Relaxed structures: Ni(111) on GeO2(110) (rutile structure)

The metal film is strained to fit the substrate, and the learned potential PET-MAD placed it. DFT then relaxed the substrate's upper half and the film's two nearest planes, with the rest of the film rigid.

The substrate's slab alone (24 Ge and 48 O atoms), relaxed in r2SCAN+rVV10:
72
Lattice="-6.2192 0 0 0 -11.4745 0 0 0 27.5549" pbc="T T F"
O -3.109 -8.607 5.5
O -3.109 -5.738 5.5
O -3.109 -2.869 5.5
O -3.109 -0.001 5.5
O -5.066 -10.041 6.584
Ge -3.109 -10.041 6.577
O -1.152 -10.041 6.583
O -5.066 -7.172 6.584
Ge -3.109 -7.172 6.577
O -1.152 -7.172 6.583
O -5.066 -4.303 6.584
Ge -3.109 -4.304 6.577
O -1.152 -4.303 6.583
O -5.066 -1.435 6.584
Ge -3.109 -1.435 6.577
O -1.152 -1.435 6.583
Ge 0 -8.606 6.833
Ge 0 -5.738 6.833
Ge 0 -2.869 6.833
Ge 0 -0.001 6.833
O -3.11 -8.606 7.942
O -3.11 -5.738 7.942
O -3.11 -2.869 7.942
O -3.11 0 7.942
O 0 -8.606 8.643
O 0 -5.737 8.643
O 0 -2.869 8.643
O 0 0 8.643
O -4.318 -10.04 9.844
O -1.901 -10.04 9.844
Ge 0 -10.04 9.844
Ge -3.11 -8.606 9.844
O -4.318 -7.172 9.844
O -1.901 -7.172 9.844
Ge 0 -7.172 9.844
Ge -3.11 -5.737 9.844
O -4.318 -4.303 9.844
O -1.901 -4.303 9.844
Ge 0 -4.303 9.844
Ge -3.11 -2.869 9.844
O -4.318 -1.434 9.844
O -1.901 -1.434 9.844
Ge 0 -1.434 9.844
Ge -3.11 0 9.844
O 0 -8.606 11.044
O 0 -5.737 11.044
O 0 -2.869 11.044
O 0 0 11.044
O -3.11 -8.606 11.745
O -3.11 -5.738 11.745
O -3.11 -2.869 11.745
O -3.11 0 11.745
Ge 0 -8.606 12.852
Ge 0 -5.738 12.852
Ge 0 -2.869 12.852
Ge 0 0 12.852
O -5.066 -10.041 13.103
Ge -3.109 -10.041 13.11
O -1.152 -10.041 13.103
O -5.066 -7.172 13.103
Ge -3.109 -7.172 13.11
O -1.152 -7.172 13.103
O -5.066 -4.303 13.103
Ge -3.109 -4.304 13.11
O -1.152 -4.303 13.103
O -5.066 -1.435 13.103
Ge -3.109 -1.435 13.11
O -1.152 -1.435 13.103
O -3.11 -8.607 14.186
O -3.11 -5.738 14.186
O -3.11 -2.869 14.186
O -3.11 -0.001 14.186

The strained film alone (56 Ni atoms), relaxed in r2SCAN+rVV10:
56
Lattice="-6.2192 0 0 0 -11.4745 0 0 0 27.5549" pbc="T T F"
Ni -3.229 -11.024 16.477
Ni -1.008 -10.204 16.477
Ni -5.006 -9.384 16.477
Ni -2.785 -8.565 16.477
Ni -0.564 -7.745 16.477
Ni -4.561 -6.926 16.477
Ni -2.34 -6.106 16.477
Ni -0.119 -5.286 16.477
Ni -4.117 -4.467 16.477
Ni -1.896 -3.647 16.477
Ni -5.894 -2.828 16.477
Ni -3.673 -2.008 16.477
Ni -1.452 -1.188 16.477
Ni -5.45 -0.369 16.477
Ni -4.589 -10.732 18.469
Ni -2.368 -9.912 18.469
Ni -0.147 -9.092 18.469
Ni -4.145 -8.273 18.469
Ni -1.924 -7.453 18.469
Ni -5.922 -6.634 18.469
Ni -3.701 -5.814 18.469
Ni -1.48 -4.994 18.469
Ni -5.478 -4.175 18.469
Ni -3.256 -3.355 18.469
Ni -1.035 -2.535 18.469
Ni -5.033 -1.716 18.469
Ni -2.812 -0.896 18.469
Ni -0.591 -0.077 18.469
Ni -1.953 -11.261 20.472
Ni -5.951 -10.442 20.472
Ni -3.73 -9.622 20.472
Ni -1.509 -8.803 20.472
Ni -5.507 -7.983 20.472
Ni -3.286 -7.163 20.472
Ni -1.065 -6.344 20.472
Ni -5.063 -5.524 20.472
Ni -2.841 -4.705 20.472
Ni -0.62 -3.885 20.472
Ni -4.618 -3.065 20.472
Ni -2.397 -2.246 20.472
Ni -0.176 -1.426 20.472
Ni -4.174 -0.607 20.472
Ni -3.286 -10.988 22.473
Ni -1.065 -10.169 22.473
Ni -5.063 -9.349 22.473
Ni -2.841 -8.529 22.473
Ni -0.62 -7.71 22.473
Ni -4.618 -6.89 22.473
Ni -2.397 -6.071 22.473
Ni -0.176 -5.251 22.473
Ni -4.174 -4.431 22.473
Ni -1.953 -3.612 22.473
Ni -5.951 -2.792 22.473
Ni -3.73 -1.972 22.473
Ni -1.509 -1.153 22.473
Ni -5.507 -0.333 22.473
